Relaxed structures from a DFT study of Al on Ga's site next to Zn on Ga's site in InGaZnO4 (P2/m); Ga and Zn ordered in rows

They can include metastable forms, forms that only their symmetry keeps from distorting, and reference structures, such as a clean host or a free molecule. Many lattices were held, and may come from another functional. Learned potentials proposed many of the starting structures, and made any amorphous part.

A supercell with the defect (1 Al, 22 Ga, 24 In, 96 O and 25 Zn atoms, charge -1), relaxed in r2SCAN:
168
Lattice="-6.6269 -7.6318 8.5523 -6.6422 7.5823 -8.6074 -3.3892 -9.5682 -8.6349" pbc="T T T"
O -9.956 -1.91 -14.873
Ga -8.365 -2.914 -14.741
O -13.325 -5.793 -12.851
O -6.709 -5.777 -12.803
O -8.355 -2.945 -12.795
O -9.998 -5.776 -12.7
O -11.663 -2.933 -12.706
O -8.313 2.846 -12.703
In -8.354 0.885 -11.802
In -11.678 -4.841 -11.692
In -8.36 -4.828 -11.668
In -10.013 -1.967 -11.718
In -6.692 -1.96 -11.686
O -11.702 -6.759 -10.691
O -6.712 -3.875 -10.655
O -8.371 -1.006 -10.701
O -8.36 -6.734 -10.555
O -10.015 -3.872 -10.563
Zn -11.69 -6.749 -8.704
Zn -5.012 -6.731 -8.676
Zn -6.683 -3.868 -8.67
Zn -8.341 -1.003 -8.724
Ga -13.35 -9.611 -8.629
Ga -6.713 -9.578 -8.605
Ga -8.365 -6.731 -8.61
Ga -10.02 -3.88 -8.622
Ga -11.661 -1.03 -8.629
Ga -5.041 -0.999 -8.596
Ga -6.685 1.849 -8.629
O -13.318 -7.77 -8.365
O -6.746 -7.692 -8.408
O -8.401 -4.848 -8.423
O -10.04 -1.993 -8.424
O -6.71 3.728 -8.404
O -9.966 -7.658 -8.314
O -11.622 -4.806 -8.321
O -4.986 -4.794 -8.279
O -6.647 -1.924 -8.295
O -8.281 0.921 -8.292
O -13.371 -9.664 -6.459
O -6.732 -9.594 -6.466
O -8.378 -6.742 -6.459
O -10.027 -3.886 -6.469
O -11.676 -1.042 -6.474
O -8.334 4.704 -6.454
O -9.957 -9.556 -6.369
O -3.434 -3.843 -6.398
O -5.057 -1.004 -6.435
O -6.697 1.844 -6.434
O -15.094 -6.812 -6.3
O -11.593 -6.69 -6.341
O -4.934 -6.686 -6.262
O -13.24 -3.841 -6.341
O -6.627 -3.822 -6.341
O -8.27 -0.966 -6.332
O -9.912 1.888 -6.346
O -4.938 4.762 -6.319
Ga -8.339 -10.521 -6.166
Zn -13.347 -7.686 -6.172
Ga -9.99 -7.667 -6.165
Al -3.367 -7.652 -6.181
Ga -11.635 -4.813 -6.166
Zn -11.666 -10.551 -6.093
Zn -5.012 -10.502 -6.083
Zn -6.66 -7.648 -6.077
Zn -8.333 -4.809 -6.064
Ga -5.009 -4.804 -6.129
Zn -9.975 -1.953 -6.073
Ga -6.658 -1.937 -6.136
Ga -8.3 0.918 -6.143
Zn -3.351 -1.922 -6.035
Zn -4.998 0.927 -6.042
Zn -6.642 3.773 -6.045
O -3.408 -7.677 -4.253
O -8.349 -10.535 -4.226
O -13.265 -7.691 -4.154
O -9.986 -7.684 -4.22
O -11.632 -4.813 -4.219
O -5.029 -4.784 -4.183
O -13.291 -1.953 -4.221
O -6.658 -1.94 -4.191
O -8.305 0.913 -4.196
O -10.012 -13.368 -4.148
O -11.634 -10.535 -4.116
O -6.674 -7.66 -4.092
O -8.304 -4.797 -4.085
O -9.95 -1.946 -4.091
O -3.318 -1.896 -4.056
O -11.594 0.889 -4.121
O -4.963 0.942 -4.06
In -11.666 -12.447 -3.106
In -8.353 -12.445 -3.105
In -10 -9.587 -3.091
In -6.685 -9.575 -3.082
In -11.654 -6.729 -3.121
In -8.333 -6.72 -3.081
In -5.01 -6.71 -3.11
In -13.3 -3.872 -3.117
In -9.981 -3.862 -3.08
In -6.662 -3.847 -3.062
In -3.342 -3.833 -3.076
In -11.625 -1.003 -3.083
In -8.312 -0.99 -3.071
In -9.964 1.863 -3.08
In -6.642 1.876 -3.059
In -4.992 -0.976 -3.049
In -1.669 -0.959 -3.039
In -3.316 1.89 -3.041
O -11.684 -14.369 -2.108
O -8.357 -14.343 -2.065
O -6.712 -11.49 -2.082
O -8.359 -8.639 -2.072
O -10.01 -5.785 -2.081
O -3.357 -5.766 -2.092
O -11.659 -2.923 -2.08
O -10.004 -11.488 -1.971
O -11.657 -8.632 -1.983
O -5.019 -8.609 -1.959
O -13.316 -5.786 -2.012
O -6.663 -5.762 -1.952
O -5.013 -2.896 -2.048
O -6.667 -0.042 -2.049
O -8.315 -2.902 -1.948
O -1.679 -2.867 -1.927
O -9.962 -0.048 -1.948
O -3.322 -0.009 -1.915
Zn -8.37 -14.346 -0.057
Zn -6.7 -11.477 -0.096
Zn -8.336 -8.626 -0.089
Zn -9.987 -5.763 -0.1
Zn -3.332 -5.743 -0.116
Zn -11.635 -2.895 -0.099
Zn -4.986 -2.88 -0.068
Zn -6.646 -0.024 -0.064
Ga -10.006 -11.481 -0.017
Ga -6.668 -5.763 -0.017
Ga -8.321 -2.906 -0.005
Ga -1.681 -2.873 0.013
O -8.397 -12.378 0.247
O -10.056 -9.591 0.167
O -11.699 -6.746 0.156
O -5.044 -6.724 0.187
O -6.699 -3.876 0.187
O -8.344 -1.028 0.19
O -1.708 -0.989 0.219
O -6.623 -9.531 0.288
O -8.279 -6.682 0.287
O -9.931 -3.829 0.283
O -3.283 -3.812 0.305
O -11.582 -0.964 0.296
O -4.932 -0.941 0.313
O -10.037 -15.308 0.42
O -6.685 -5.769 2.134
O -8.339 -2.919 2.133
O -8.262 -8.575 2.238
O -9.914 -5.722 2.237
O -4.916 -2.839 2.251
Zn -8.334 -12.445 2.437
Ga -6.642 -9.547 2.442
Ga -8.294 -6.689 2.438
Ga -9.948 -3.834 2.443
Zn -4.975 -6.689 2.51
Zn -6.628 -3.83 2.515
Ga -3.297 -3.809 2.461
O -8.296 -6.689 4.378
In -6.617 -5.724 5.495
O -6.656 -7.636 6.527
Zn -6.632 -7.601 8.506
